Relaxed crystal structures

TmCd3 (Cmcm), relaxed in r2SCAN:
{"group": "Cmcm", "cell": {"a": 7.118, "b": 10.62, "c": 4.792}, "sites": [["Tm", "4c", 0, 0.1312, 0.25], ["Cd", "4c", 0, 0.6772, 0.25], ["Cd", "8g", 0.2139, 0.404, 0.25]]}

NaHg (Cmcm), relaxed in r2SCAN:
{"group": "Cmcm", "cell": {"a": 7.272, "b": 10.59, "c": 5.174}, "sites": [["Na", "4c", 0, 0.1248, 0.25], ["Na", "4c", 0, 0.6816, 0.25], ["Hg", "8g", 0.2088, 0.4111, 0.25]]}

LiHg2Cd (Cmcm), relaxed in r2SCAN:
{"group": "Cmcm", "cell": {"a": 6.452, "b": 10.505, "c": 4.799}, "sites": [["Li", "4c", 0, 0.1541, 0.25], ["Cd", "4c", 0, 0.6637, 0.25], ["Hg", "8g", 0.2546, 0.4072, 0.25]]}

LiZn3 (Cmcm), relaxed in r2SCAN:
{"group": "Cmcm", "cell": {"a": 5.415, "b": 9.59, "c": 4.303}, "sites": [["Li", "4c", 0, 0.0823, 0.25], ["Zn", "4c", 0, 0.5832, 0.25], ["Zn", "8g", 0.2558, 0.3308, 0.25]]}

CuZn3 (Cmcm), relaxed in r2SCAN:
{"group": "Cmcm", "cell": {"a": 5.381, "b": 9.28, "c": 4.223}, "sites": [["Cu", "4c", 0, 0.084, 0.25], ["Zn", "4c", 0, 0.5846, 0.25], ["Zn", "8g", 0.2562, 0.3367, 0.25]]}

HgZn3 (Cmcm), relaxed in r2SCAN:
{"group": "Cmcm", "cell": {"a": 5.343, "b": 9.247, "c": 5.664}, "sites": [["Hg", "4c", 0, 0.0906, 0.25], ["Zn", "4c", 0, 0.587, 0.25], ["Zn", "8g", 0.249, 0.3392, 0.25]]}

LiHg2Zn (Cmcm), relaxed in r2SCAN:
{"group": "Cmcm", "cell": {"a": 6.287, "b": 10.087, "c": 4.608}, "sites": [["Li", "4c", 0, 0.1507, 0.25], ["Zn", "4c", 0, 0.6669, 0.25], ["Hg", "8g", 0.2451, 0.4003, 0.25]]}

LiHgCd2 (Cmcm), relaxed in r2SCAN:
{"group": "Cmcm", "cell": {"a": 6.143, "b": 10.635, "c": 4.812}, "sites": [["Li", "4c", 0, 0.1715, 0.25], ["Hg", "4c", 0, 0.671, 0.25], ["Cd", "8g", 0.2552, 0.4162, 0.25]]}
